Relaxed point defects in Zr2N4ZnLi2 (Pm)

Each is one defect in a periodic cell, named by the atoms that it adds and removes. Nearby atoms may have rearranged, and its site needn't be the most stable one. Unless it was free, the lattice is the bulk crystal's, which may come from another functional.

Li in place of one Zr atom (Li17N32Zn8Zr15, charge -3), loosely relaxed in r2SCAN:
72
Lattice="-5.7214 -6.4858 5.3117 5.7214 -6.4858 -5.3117 5.8383 -6.4858 5.3489" pbc="T T T"
Li 3.828 -6.484 -3.483
Zn 7.206 -9.743 -2.497
Li 4.927 -8.129 -2.303
N 3.918 -9.722 -1.359
N 6.732 -8.092 -1.382
N 3.888 -6.485 -1.404
Zr 2.837 -11.394 -0.257
Zr 2.907 -8.122 -0.301
Zr 2.905 -4.849 -0.301
Zr 8.745 -11.368 -0.216
Zr 5.762 -9.752 0.005
Zr 0.01 -6.484 0.038
Li 0.084 -12.969 0.105
N 7.727 -9.703 0.942
N 1.964 -6.486 0.933
N 2.115 -12.972 0.969
N 7.751 -12.972 0.961
N 4.788 -11.344 1.037
N 1.963 -9.733 0.954
N -1.046 -8.099 0.997
N 4.746 -8.093 1.004
N -1.047 -4.87 0.997
N 1.963 -3.234 0.953
Li 3.775 -6.485 1.828
Li 3.82 -12.971 1.941
Li -2.032 -9.686 1.92
Li 3.783 -9.722 1.927
Li -2.046 -6.485 1.911
Li -2.032 -3.284 1.92
Zn 1.474 -12.971 2.748
Zn 7.233 -16.189 2.799
Zn 7.346 -12.971 2.841
Zn 7.233 -9.752 2.8
Zn 1.485 -9.714 2.815
Zn 1.687 -6.486 2.885
Li -0.796 -11.326 3.01
Li -0.787 -8.085 3.027
Li -0.788 -4.884 3.027
Li 5.016 -14.591 3.065
Li 5.015 -11.352 3.065
Li 4.975 -8.034 3.077
N 3.663 -6.485 3.792
N 3.968 -16.216 3.945
N 1.009 -11.365 3.93
N 3.967 -9.728 3.945
N 6.809 -8.167 3.931
N -1.823 -6.485 3.93
N 6.798 -14.577 3.961
N 3.979 -12.972 3.966
N 6.797 -11.365 3.96
N -1.804 -9.733 3.953
N 0.961 -8.124 3.964
N 0.96 -4.847 3.964
Zr 2.986 -14.596 5.055
Zr 2.985 -11.347 5.053
Zr -2.883 -8.06 5.054
Zr 3.024 -8.09 5.094
Zr 0.076 -12.972 5.321
Zr 0.041 -9.702 5.317
Zr 0.057 -6.487 5.321
Zr 5.813 -16.335 5.37
Zr 5.811 -9.609 5.368
N 2.003 -12.972 6.289
N -0.975 -11.363 6.315
N 2.007 -9.754 6.253
N -0.934 -8.113 6.349
N 4.726 -17.744 6.375
N 4.727 -8.198 6.375
Li -1.939 -9.735 7.238
Zn 1.476 -12.971 8.198
Li -0.745 -11.422 8.387
N 1.088 -11.289 9.241

Zn in place of one N atom (Li16N31Zn9Zr16, charge +1), loosely relaxed in r2SCAN:
72
Lattice="-5.7214 -6.4858 5.3117 5.7214 -6.4858 -5.3117 5.8383 -6.4858 5.3489" pbc="T T T"
Li 3.759 -6.495 -3.401
Zn 7.458 -9.85 -2.37
Li 4.952 -8.071 -2.226
N 3.868 -9.741 -1.377
N 3.857 -6.497 -1.379
N 6.674 -8.127 -1.188
Zr 2.967 -11.277 -0.348
Zr 2.928 -4.85 -0.277
Zr 8.668 -11.339 -0.199
Zr 2.919 -8.063 -0.224
Zr 5.768 -12.968 0.043
Zr 0.026 -9.717 0.045
Zr 5.796 -9.702 0.032
Zr 0.005 -6.482 -0.003
N 7.743 -12.996 0.982
N 4.673 -11.393 1.012
N 1.951 -9.795 0.96
N 7.746 -9.773 0.98
N -1.039 -8.116 0.994
N 4.694 -8.106 1.033
N 1.948 -6.482 0.953
N -1.017 -4.854 0.995
N 1.951 -3.165 0.96
N -0.888 -1.6 1.018
Zn 1.334 -14.275 1.467
Li 3.769 -13.068 1.882
Li -2.03 -9.759 1.924
Li 3.767 -9.774 1.921
Li -1.992 -6.495 1.922
Li 3.761 -6.457 1.94
Li -1.954 -3.198 1.928
Zn 7.302 -13.005 2.848
Zn 7.118 -9.82 2.764
Zn 1.482 -6.488 2.818
Zn 7.278 -16.178 2.857
Zn 1.566 -9.75 2.854
Li -0.632 -8.153 2.932
Li 4.945 -14.607 3.049
Li -0.711 -11.402 3.001
Li 4.914 -11.413 3.042
Li 4.95 -8.146 3.003
Li -0.723 -4.85 2.987
Zn 1.786 -12.786 3.07
N 6.764 -8.164 3.85
N 3.806 -16.213 3.876
N 3.847 -12.966 3.942
N -1.724 -9.789 3.895
N -1.79 -6.476 3.896
N 6.745 -14.595 4.002
N 6.748 -11.392 3.974
N 3.926 -9.732 3.966
N 1.049 -8.11 3.955
N 3.949 -6.494 3.952
N 0.99 -4.892 3.979
N 0.993 -11.302 4.065
Zr -2.72 -8.169 4.699
Zr 2.946 -14.597 5.112
Zr 2.927 -8.111 5.068
Zr 5.69 -6.405 5.145
Zr 2.978 -11.325 5.172
Zr 0.063 -9.744 5.347
Zr 5.813 -9.733 5.261
Zr 0.076 -12.978 5.375
N 4.782 -17.817 6.305
N 2.024 -12.956 6.315
N -1.017 -11.328 6.339
N 2.053 -9.679 6.322
N -1.015 -8.098 6.264
Li -1.952 -9.636 7.141
Zn 1.528 -12.968 8.145
Li -0.791 -11.244 8.316
N 1.042 -11.342 9.289

Zn in place of one N atom (Li16N31Zn9Zr16, charge +3), loosely relaxed in r2SCAN:
72
Lattice="-5.7214 -6.4858 5.3117 5.7214 -6.4858 -5.3117 5.8383 -6.4858 5.3489" pbc="T T T"
Li 3.844 -6.51 -3.392
Zn 7.403 -10.001 -2.395
Li 4.791 -8.202 -2.212
N 3.844 -9.76 -1.4
N 6.672 -8.221 -1.399
N 3.774 -6.506 -1.361
Zr 3.002 -11.304 -0.43
Zr 2.9 -8.099 -0.175
Zr 2.898 -4.91 -0.171
Zr 8.651 -11.357 -0.11
Zr 5.765 -12.989 0.109
Zr 5.812 -9.732 0.06
N 7.776 -12.995 1.044
N -0.943 -11.393 1.035
N 4.692 -11.373 1.002
N 1.933 -9.928 1.025
N 7.754 -9.728 0.982
N -1.042 -8.13 0.979
N 4.757 -8.124 0.985
N 1.993 -6.507 1.008
N -1.044 -4.879 0.982
N 1.94 -3.085 1.029
N -0.944 -1.62 1.033
Zn 1.179 -14.214 1.947
Zn 1.179 -11.782 1.949
Li 3.78 -9.865 1.926
Li -1.989 -9.645 1.904
Li 3.867 -6.508 1.92
Li -1.995 -3.36 1.903
Li 3.647 -12.993 2.051
Zn 7.316 -16.207 2.855
Zn 7.326 -9.774 2.858
Zn 1.63 -9.484 2.892
Zn 1.628 -6.501 2.902
Li 5.075 -14.555 3.016
Zn 7.468 -12.993 2.953
Li 5.081 -11.423 3.014
Li 4.967 -8.222 2.983
Li -0.689 -8.058 2.985
Li -0.679 -4.936 2.984
Li -0.935 -11.296 3.102
N 0.95 -11.271 3.909
N -1.88 -9.733 3.911
N -1.798 -6.504 3.943
N 3.926 -16.254 3.954
N 6.799 -14.636 4.033
N 4.043 -12.989 3.986
N 6.804 -11.347 4.031
N 3.946 -9.729 3.961
N 1.024 -8.066 4.044
N 6.784 -8.094 3.951
N 3.929 -6.507 3.957
N 1.028 -4.94 4.048
Zr -2.721 -8.19 4.884
Zr 2.972 -14.581 4.98
Zr 2.974 -11.392 4.974
Zr 5.66 -6.506 5.043
Zr 0.102 -12.99 5.206
Zr 2.93 -8.144 5.187
Zr 5.802 -16.213 5.313
Zr 5.803 -9.778 5.316
Zr 5.808 -12.986 5.365
Zr 0.091 -9.764 5.368
N 1.994 -12.988 6.19
N -0.964 -11.367 6.299
N 2.029 -9.766 6.293
N -1.026 -8.12 6.314
Li 3.792 -12.983 7.237
Li -1.928 -9.631 7.228
Zn 1.497 -12.99 8.031
Li -0.765 -11.278 8.298
N 1.059 -11.401 9.261

Zn in place of one N atom (Li16N31Zn9Zr16, charge +5), loosely relaxed in r2SCAN:
72
Lattice="-5.7214 -6.4858 5.3117 5.7214 -6.4858 -5.3117 5.8383 -6.4858 5.3489" pbc="T T T"
Zn 6.588 -8.187 -3.416
Li 3.744 -6.475 -3.387
Li 4.719 -8.042 -2.123
N 3.877 -9.719 -1.403
N 6.674 -8.055 -1.439
N 3.82 -6.457 -1.34
Zr 2.993 -11.227 -0.428
Zr 2.925 -4.896 -0.29
Zr 2.87 -8.067 -0.163
Zr 8.643 -11.344 -0.119
Zr 0.036 -9.761 0.016
Zr 5.777 -9.714 -0.001
Zr 0.022 -6.498 -0.011
N 1.968 -9.791 0.943
N 7.735 -13.001 0.981
N 4.706 -11.332 0.959
N 7.717 -9.717 0.953
N 4.731 -8.108 0.995
N 1.941 -6.444 0.958
N -1.03 -4.867 0.958
N 1.956 -3.071 1.001
N -0.931 -1.58 1.053
Li 3.963 -12.999 1.891
Li 3.778 -9.767 1.918
Li -2.001 -9.732 1.912
Li -1.987 -6.506 1.917
Li -1.949 -3.211 1.921
Li 3.773 -6.434 1.959
Zn 7.295 -12.991 2.847
Zn 1.567 -9.748 2.833
Zn 7.241 -9.731 2.797
Zn 1.493 -6.529 2.821
Zn 7.285 -16.154 2.851
Li -0.68 -8.13 2.932
Li -0.688 -4.852 2.936
Zn 1.951 -3.625 2.914
Li 4.963 -14.626 3.038
Li -0.717 -11.384 2.976
Li 4.946 -11.358 3.016
Li 4.983 -8.134 2.976
Zn 1.877 -12.818 3.186
N 3.796 -12.952 3.842
N 3.824 -16.238 3.886
N -1.807 -9.713 3.881
N -1.847 -6.476 3.922
N 6.746 -14.587 4.006
N 0.986 -11.304 4.002
N 6.756 -11.342 3.966
N 3.967 -9.718 3.985
N 1.043 -8.121 3.956
N 6.79 -8.074 3.964
N 3.978 -6.493 3.964
N 0.997 -4.927 3.984
Zr -2.708 -8.2 4.833
Zr 2.987 -14.619 5.11
Zr 2.9 -8.119 5.092
Zr 5.632 -6.451 5.087
Zr 2.977 -11.322 5.203
Zr 5.774 -9.778 5.186
Zr 0.094 -9.733 5.332
Zr 0.055 -6.476 5.3
Zr 0.049 -12.945 5.389
N 4.795 -17.849 6.31
N 4.782 -14.592 6.297
N 2.016 -12.974 6.274
N -1.003 -11.322 6.308
N 2.038 -9.691 6.307
N -1.009 -8.093 6.257
Li -1.886 -9.618 7.128
Zn 1.593 -12.957 8.134
Li -0.761 -11.241 8.302
N 1.058 -11.355 9.306

Zn in place of one N atom (Li16N31Zn9Zr16, charge -1), loosely relaxed in r2SCAN:
72
Lattice="-5.7214 -6.4858 5.3117 5.7214 -6.4858 -5.3117 5.8383 -6.4858 5.3489" pbc="T T T"
Zr 5.712 -6.486 -5.227
Zn 7.192 -9.719 -2.484
Li 4.959 -8.052 -2.312
N 3.855 -9.709 -1.421
N 6.672 -8.126 -1.331
N 3.945 -6.486 -1.341
Zr 2.883 -11.348 -0.322
Zr 2.901 -8.087 -0.303
Zr 2.901 -4.885 -0.303
Zr 8.671 -11.36 -0.222
Zr 5.778 -12.971 0.042
Zr 0.013 -9.713 0.009
Zr 5.731 -9.708 0.008
Zr 5.765 -6.486 -0.028
Zr 0.013 -3.258 0.009
Zr 0.072 -6.486 0.289
N 1.908 -12.972 0.903
N 4.677 -11.287 0.924
N 7.712 -12.972 0.999
N -1.076 -11.353 0.999
N 1.933 -9.731 0.957
N 7.729 -9.729 1.001
N 4.739 -8.121 1.023
N 2.062 -6.486 1.006
N 1.933 -3.24 0.957
N -1.077 -1.618 0.999
N -1.032 -8.117 1.059
N -1.032 -4.854 1.058
Li 3.735 -12.972 1.536
Li -1.973 -9.759 1.912
Li 3.688 -9.717 1.892
Li 3.836 -6.486 1.894
Li -1.973 -3.213 1.912
Li 9.374 -12.972 2.052
Li 5.192 -14.913 2.839
Zn 6.729 -12.972 2.787
Li 5.192 -11.03 2.839
Zn 1.471 -9.738 2.828
Zn 7.379 -16.263 2.883
Zn 1.801 -12.972 2.905
Zn 7.379 -9.681 2.884
Zn 1.665 -6.486 2.913
Li -0.763 -11.405 2.999
Li -0.783 -8.087 3.049
Li -0.783 -4.885 3.049
Li 4.951 -8.133 3.052
Zn 4.23 -12.972 3.611
N 3.913 -16.175 3.948
N 3.913 -9.769 3.948
N -1.866 -9.749 3.89
N -1.85 -6.486 3.931
N 3.863 -6.486 3.927
N 6.808 -14.667 4.017
N 0.95 -11.332 3.98
N 6.808 -11.276 4.018
N 0.992 -8.103 3.976
N 6.726 -8.104 3.978
N 0.991 -4.869 3.976
Zr -2.839 -8.11 4.99
Zr 2.889 -14.655 5.141
Zr 2.889 -11.288 5.141
Zr 2.949 -8.098 5.09
Zr 0.009 -9.749 5.32
N -1.044 -8.17 6.236
N 1.989 -12.972 6.305
N -0.983 -11.336 6.335
N 2.007 -9.729 6.312
Li -2.034 -9.741 7.203
Li 3.749 -12.972 7.281
Zn 1.431 -12.972 8.137
Li -0.77 -11.325 8.364
N 1.005 -11.353 9.29

Zn in place of one N atom (Li16N31Zn9Zr16, charge -3), loosely relaxed in r2SCAN:
72
Lattice="-5.7214 -6.4858 5.3117 5.7214 -6.4858 -5.3117 5.8383 -6.4858 5.3489" pbc="T T T"
Li 3.845 -6.507 -3.375
Zn 7.44 -10.028 -2.386
Li 4.812 -8.22 -2.216
N 3.87 -9.767 -1.379
N 6.718 -8.271 -1.39
N 3.88 -6.499 -1.365
Zr 2.924 -11.331 -0.41
Zr 2.889 -8.134 -0.226
Zr 5.789 -6.502 -0.155
Zr 2.894 -4.879 -0.218
Zr 8.8 -11.421 -0.121
Zr 5.834 -9.762 0.032
Zr -0.037 -6.515 0.036
Zr 5.801 -12.989 0.107
N 7.748 -12.996 1.047
N 4.707 -11.385 1.026
N 1.992 -9.677 1.016
N 7.726 -9.701 0.985
N -1.089 -8.094 1.025
N 4.795 -8.114 0.966
N 2.004 -6.497 0.976
N -1.086 -4.915 1.02
N 1.988 -3.296 1.026
N -1.139 -11.193 1.144
N -1.125 -1.816 1.137
Li 3.878 -6.508 1.835
Li 3.82 -9.806 1.903
Li -2.044 -9.623 1.913
Li -2.045 -3.387 1.909
Zn 1.159 -14.197 1.967
Li 3.67 -12.988 2.013
Zn 1.181 -11.842 1.968
Zn 7.229 -16.188 2.819
Zn 7.234 -9.792 2.828
Zn 7.371 -12.991 2.915
Zn 1.63 -9.463 2.885
Zn 1.713 -6.498 2.914
Li 5.038 -14.568 3.046
Li 5.048 -11.412 3.044
Li 4.967 -8.139 3.036
Li -0.725 -8.045 3.002
Li -0.715 -4.943 2.999
Li -0.903 -11.275 3.093
N 3.857 -6.511 3.819
N 3.978 -16.233 3.896
N 1.004 -11.223 3.904
N 4.016 -9.755 3.912
N -1.849 -9.721 3.934
N 6.819 -8.14 3.906
N -1.825 -6.501 3.934
N 6.809 -14.609 3.989
N 4.073 -12.991 3.974
N 6.812 -11.375 3.996
N 0.988 -8.054 4.03
N 0.986 -4.952 4.033
Zr -2.79 -8.163 4.899
Zr 2.988 -14.622 5.02
Zr 2.982 -11.359 5.003
Zr 3.079 -8.081 5.182
Zr 5.803 -6.497 5.248
Zr 5.817 -16.287 5.346
Zr 0.116 -9.733 5.34
Zr 5.805 -9.713 5.34
N 1.982 -12.987 6.192
N -0.927 -11.374 6.279
N 2.007 -9.794 6.29
N -1.01 -8.111 6.337
Li 3.76 -12.982 7.242
Li -1.883 -9.686 7.198
Zn 1.421 -12.993 8.04
Li -0.767 -11.361 8.349
N 1.093 -11.355 9.208

Zn in place of one N atom (Li16N31Zn9Zr16, charge +4, atomic moments summing to 0.5 μB), loosely relaxed in r2SCAN:
72
Lattice="-5.7214 -6.4858 5.3117 5.7214 -6.4858 -5.3117 5.8383 -6.4858 5.3489" pbc="T T T"
Zn 6.692 -8.072 -3.47
Li 3.747 -6.48 -3.384
Li 4.764 -8.072 -2.15
N 3.862 -9.729 -1.395
N 6.678 -8.082 -1.425
N 3.827 -6.47 -1.349
Zr 2.987 -11.243 -0.397
Zr 2.927 -4.891 -0.282
Zr 2.883 -8.071 -0.183
Zr 8.65 -11.339 -0.132
Zr 0.032 -9.744 0.024
Zr 5.782 -9.712 0.007
Zr 0.015 -6.5 -0.002
N 7.74 -12.999 0.982
N 4.708 -11.341 0.972
N 1.96 -9.78 0.95
N 7.714 -9.717 0.955
N 4.735 -8.108 0.998
N 1.945 -6.456 0.959
N -1.031 -4.873 0.971
N 1.953 -3.116 0.989
N -0.925 -1.594 1.054
Li 3.911 -13.016 1.883
Li 3.776 -9.762 1.924
Li -2.013 -9.712 1.903
Li -2 -6.513 1.912
Li -1.956 -3.225 1.921
Li 3.78 -6.448 1.953
Zn 1.549 -9.731 2.834
Zn 7.245 -9.738 2.806
Zn 1.492 -6.532 2.821
Zn 7.293 -16.166 2.859
Zn 7.299 -12.987 2.85
Li -0.692 -8.126 2.946
Zn 1.891 -3.602 2.908
Li 4.97 -14.618 3.033
Li -0.73 -11.367 2.981
Li 4.952 -11.366 3.021
Li 4.989 -8.134 2.989
Li -0.708 -4.864 2.955
Zn 1.872 -12.748 3.052
N 3.818 -16.24 3.879
N 3.812 -12.947 3.861
N -1.821 -9.717 3.886
N -1.846 -6.478 3.927
N 6.747 -14.59 4.003
N 0.986 -11.294 4.005
N 6.759 -11.349 3.97
N 3.97 -9.718 3.985
N 1.04 -8.118 3.964
N 6.791 -8.079 3.964
N 3.983 -6.494 3.973
N 0.988 -4.932 3.99
Zr -2.715 -8.191 4.852
Zr 2.969 -14.606 5.065
Zr 2.915 -8.125 5.091
Zr 5.65 -6.444 5.117
Zr 2.979 -11.328 5.176
Zr 5.784 -9.775 5.224
Zr 0.098 -9.736 5.346
Zr 0.059 -6.478 5.321
Zr 0.059 -12.955 5.353
N 4.787 -17.837 6.313
N 4.781 -14.591 6.299
N 2.012 -12.973 6.269
N -0.996 -11.33 6.308
N 2.037 -9.696 6.312
N -1.004 -8.101 6.268
Li -1.896 -9.633 7.139
Zn 1.581 -12.959 8.129
Li -0.762 -11.254 8.308
N 1.056 -11.357 9.308

Zn in place of one N atom (Li16N31Zn9Zr16, charge -2, atomic moments summing to 0.7 μB), loosely relaxed in r2SCAN:
72
Lattice="-5.7214 -6.4858 5.3117 5.7214 -6.4858 -5.3117 5.8383 -6.4858 5.3489" pbc="T T T"
Li 3.826 -6.504 -3.375
Li 4.825 -8.211 -2.228
N 3.87 -9.758 -1.382
N 6.715 -8.277 -1.384
N 3.887 -6.493 -1.373
Zr 2.932 -11.336 -0.399
Zr 2.9 -8.134 -0.231
Zr 2.903 -4.89 -0.226
Zr 8.781 -11.405 -0.138
Zr 5.776 -6.503 -0.138
Zr -0.007 -9.774 0.019
Zr 5.825 -9.761 0.031
Zr -0.026 -6.513 0.034
Zr 5.798 -12.985 0.098
N 7.761 -12.996 1.039
N 4.697 -11.385 1.024
N 1.982 -9.651 1.013
N 7.724 -9.706 0.984
N -1.076 -8.102 1.012
N 4.791 -8.113 0.976
N 2.004 -6.489 0.974
N -1.072 -4.905 1.009
N 1.977 -3.292 1.016
N -1.124 -11.214 1.102
N -1.1 -1.79 1.098
Li 3.812 -9.798 1.907
Li -2.044 -9.634 1.91
Li 3.867 -6.506 1.85
Li -2.041 -3.37 1.906
Zn 1.197 -14.209 1.982
Li 3.677 -12.995 2.016
Zn 1.238 -11.849 1.992
Zn 7.241 -16.201 2.827
Zn 7.237 -9.782 2.831
Zn 7.358 -12.995 2.906
Zn 1.618 -9.463 2.884
Zn 1.7 -6.504 2.906
Zn 1.694 -3.557 2.91
Li 5.035 -14.576 3.046
Li 5.04 -11.41 3.041
Li -0.729 -8.052 3.001
Li 4.968 -8.132 3.04
Li -0.723 -4.937 3.001
Li -0.884 -11.278 3.075
N 3.959 -16.246 3.913
N 1.003 -11.223 3.913
N -1.845 -9.727 3.929
N 3.994 -9.742 3.928
N 6.806 -8.139 3.918
N -1.833 -6.5 3.924
N 3.85 -6.51 3.852
N 6.801 -14.611 3.992
N 4.057 -12.994 3.98
N 6.804 -11.375 3.995
N 0.984 -8.054 4.034
N 0.981 -4.956 4.034
Zr -2.783 -8.166 4.903
Zr 2.973 -14.621 5.007
Zr 2.97 -11.364 4.995
Zr 3.062 -8.094 5.166
Zr 0.106 -9.732 5.341
Zr 5.81 -9.743 5.35
N 1.987 -12.987 6.19
N -0.933 -11.376 6.287
N 2.009 -9.787 6.29
N -1.015 -8.11 6.334
Li 3.768 -12.983 7.234
Li -1.894 -9.69 7.2
Zn 1.449 -12.992 8.05
Li -0.766 -11.361 8.351
N 1.079 -11.356 9.22
Zr 0.136 -12.978 10.591

Zn in place of one Zr atom (Li16N32Zn9Zr15, charge -2), loosely relaxed in r2SCAN:
72
Lattice="-5.7214 -6.4858 5.3117 5.7214 -6.4858 -5.3117 5.8383 -6.4858 5.3489" pbc="T T T"
Li 3.707 -6.486 -3.436
Zn 7.195 -9.733 -2.516
Li 4.95 -8.093 -2.288
N 3.917 -9.721 -1.367
N 6.738 -8.106 -1.364
N 3.9 -6.486 -1.393
Zr 2.853 -11.368 -0.296
Zr 8.721 -11.379 -0.269
Zr 2.914 -8.112 -0.306
Zr 2.91 -4.86 -0.308
Zr 5.773 -9.743 0.01
Zr 0.016 -6.484 0.034
Zn 0.104 -12.971 0.577
N 7.738 -12.97 0.949
N 1.957 -9.736 0.934
N 7.744 -9.735 0.936
N 1.954 -6.486 0.919
N 1.959 -3.235 0.935
N 2.061 -12.97 0.989
N -1.07 -11.329 1.016
N 4.772 -11.345 1.019
N -1.039 -8.113 0.989
N 4.742 -8.096 1.001
N -1.038 -4.856 0.989
N -1.07 -1.642 1.014
Li 3.763 -6.485 1.82
Li 3.823 -12.971 1.893
Li -2.011 -9.732 1.92
Li 3.776 -9.713 1.922
Li -2.046 -6.485 1.919
Li -2.011 -3.238 1.92
Zn 7.24 -16.166 2.782
Zn 7.253 -12.972 2.809
Zn 7.239 -9.775 2.783
Zn 1.472 -9.724 2.796
Zn 1.657 -12.97 2.878
Zn 1.667 -6.484 2.864
Li -0.771 -11.364 3.022
Li -0.779 -8.094 3.01
Li -0.778 -4.876 3.01
Li 4.987 -14.593 3.055
Li 4.985 -11.349 3.055
Li 4.985 -8.022 3.071
N 3.637 -6.483 3.76
N 3.919 -12.972 3.933
N -1.805 -9.736 3.945
N 6.827 -8.187 3.905
N -1.821 -6.484 3.931
N 3.97 -16.223 3.952
N 6.779 -14.572 3.958
N 1.016 -11.351 3.951
N 6.779 -11.371 3.956
N 3.97 -9.718 3.954
N 0.962 -8.126 3.951
N 0.963 -4.843 3.953
Zr -2.868 -8.089 5.015
Zr 2.998 -8.072 5.041
Zr 2.982 -14.606 5.08
Zr 2.985 -11.339 5.08
Zr 5.824 -16.322 5.331
Zr 0.081 -12.976 5.335
Zr 0.051 -9.708 5.32
Zr 5.829 -9.623 5.33
Zr 0.041 -6.485 5.302
N 2.024 -9.721 6.246
N 2.008 -12.97 6.303
N -0.978 -11.361 6.31
N -0.95 -8.11 6.331
Li -1.943 -9.744 7.233
Zn 1.475 -12.971 8.213
Li -0.736 -11.434 8.382
N 1.107 -11.268 9.215

Zr in place of one N atom (Li16N31Zn8Zr17, charge +1), loosely relaxed in r2SCAN:
72
Lattice="-5.7214 -6.4858 5.3117 5.7214 -6.4858 -5.3117 5.8383 -6.4858 5.3489" pbc="T T T"
Li 3.883 -6.451 -3.393
Zr 6.863 -7.883 -3.301
Li 4.599 -8.181 -2.146
N 3.833 -9.765 -1.377
N 3.777 -6.511 -1.379
N 6.583 -8.144 -1.291
Zr 2.989 -11.335 -0.382
Zr 2.935 -4.85 -0.222
Zr 8.692 -11.379 -0.12
Zr 2.866 -8.088 -0.115
Zr 5.777 -6.509 -0.092
Zr 5.794 -9.745 -0.011
Zr 5.791 -12.998 0.105
N 4.702 -11.371 1.011
N -1.051 -11.284 0.993
N 1.919 -9.841 1.026
N 7.726 -9.722 0.952
N 4.726 -8.104 1.008
N 1.958 -6.497 1.015
N -1.043 -4.891 0.968
N 1.962 -3.106 0.988
N 7.792 -12.996 1.066
N -0.874 -1.656 1.098
Li 3.813 -9.828 1.916
Li -2.024 -9.666 1.895
Li 3.843 -6.462 1.912
Li -1.976 -3.382 1.89
Li 3.712 -12.967 1.97
Zn 1.331 -11.769 1.961
Zn 7.236 -9.768 2.793
Zn 1.908 -3.887 2.765
Zn 7.333 -16.196 2.87
Zn 1.65 -9.463 2.911
Zn 1.666 -6.575 2.929
Li 5.042 -14.542 3.02
Zn 7.496 -13.007 2.973
Li 5.049 -11.458 2.998
Li -0.682 -8.083 2.973
Li 4.927 -8.144 3.001
Li -0.688 -4.943 2.974
Li -0.855 -11.282 3.058
N 6.762 -8.111 3.845
N 3.856 -16.235 3.872
N 0.987 -11.197 3.922
N -1.83 -9.758 3.892
N -1.803 -6.487 3.901
N 3.869 -6.496 3.936
N 6.78 -14.626 4.03
N 4.014 -13.002 3.973
N 6.775 -11.354 4.003
N 3.96 -9.714 3.952
N 0.994 -4.949 4.03
N 1.01 -8.065 4.062
Zr -2.754 -8.142 4.797
Zr 2.952 -14.595 5.022
Zr 2.928 -11.387 4.986
Zr 5.766 -6.485 5.118
Zr 5.753 -9.82 5.214
Zr 3.007 -8.105 5.207
Zr 5.795 -16.216 5.32
Zr 5.799 -12.992 5.359
Zr 0.108 -9.744 5.363
N 1.984 -12.961 6.194
N 4.761 -14.616 6.321
N -1.009 -11.33 6.322
N 2.035 -9.785 6.316
N -0.999 -8.085 6.299
Li 3.782 -12.971 7.229
Li -1.864 -9.586 7.161
Zn 1.451 -12.96 8.021
Li -0.798 -11.292 8.326
N 1.062 -11.371 9.271

Zr in place of one N atom (Li16N31Zn8Zr17, charge +3), loosely relaxed in r2SCAN:
72
Lattice="-5.7214 -6.4858 5.3117 5.7214 -6.4858 -5.3117 5.8383 -6.4858 5.3489" pbc="T T T"
Li 3.887 -6.476 -3.392
Zr 6.833 -7.892 -3.3
Li 4.605 -8.175 -2.122
N 3.815 -9.76 -1.377
N 3.76 -6.503 -1.368
N 6.593 -8.163 -1.307
Zr 2.978 -11.332 -0.409
Zr 2.912 -4.879 -0.208
Zr 8.669 -11.366 -0.068
Zr 2.86 -8.106 -0.111
Zr 5.782 -6.501 -0.067
Zr 5.785 -9.747 0.032
Zr 5.797 -12.989 0.101
N 4.697 -11.374 0.993
N -1.041 -11.283 0.992
N 1.91 -9.847 1.02
N 7.725 -9.719 0.978
N 4.733 -8.116 1.004
N 1.966 -6.481 1.011
N 1.924 -3.11 1.03
N 7.795 -13.01 1.062
N -0.861 -1.646 1.103
Zn 1.212 -11.731 1.88
Li 3.795 -9.857 1.925
Li -1.998 -9.646 1.901
Li 3.847 -6.472 1.925
Li -1.974 -3.393 1.9
Li 3.705 -12.968 1.96
Zn 7.312 -9.737 2.84
Zn 1.951 -3.834 2.843
Zn 7.34 -16.178 2.853
Zn 1.658 -9.492 2.913
Zn 1.646 -6.539 2.917
Li 5.055 -14.529 2.998
Zn 7.51 -12.997 2.972
Li 5.078 -11.468 2.975
Li 4.946 -8.163 2.99
Li -0.661 -8.071 2.955
Li -0.669 -4.942 2.967
Li -0.893 -11.297 3.07
N 3.834 -16.248 3.868
N 0.973 -11.262 3.894
N -1.833 -9.752 3.893
N -1.791 -6.49 3.905
N 6.782 -14.618 4.026
N 4.009 -13.009 3.96
N 6.787 -11.336 4.005
N 3.956 -9.716 3.957
N 6.785 -8.066 3.957
N 3.902 -6.497 3.952
N 1.044 -8.066 4.057
N 0.997 -4.946 4.054
Zr -2.688 -8.155 4.831
Zr 2.961 -14.599 5.02
Zr 2.943 -11.404 4.963
Zr 5.69 -6.455 5.06
Zr 5.748 -9.84 5.203
Zr 2.95 -8.127 5.198
Zr 5.796 -16.202 5.299
Zr 5.795 -13.003 5.348
Zr 0.096 -9.764 5.347
N 1.984 -12.965 6.192
N 4.759 -14.608 6.311
N 4.788 -11.38 6.301
N -0.994 -11.344 6.304
N 2.041 -9.766 6.29
N -0.984 -8.107 6.275
Li 3.785 -12.973 7.23
Li -1.867 -9.575 7.162
Zn 1.482 -12.96 8.032
Li -0.794 -11.264 8.295
N 1.034 -11.362 9.257
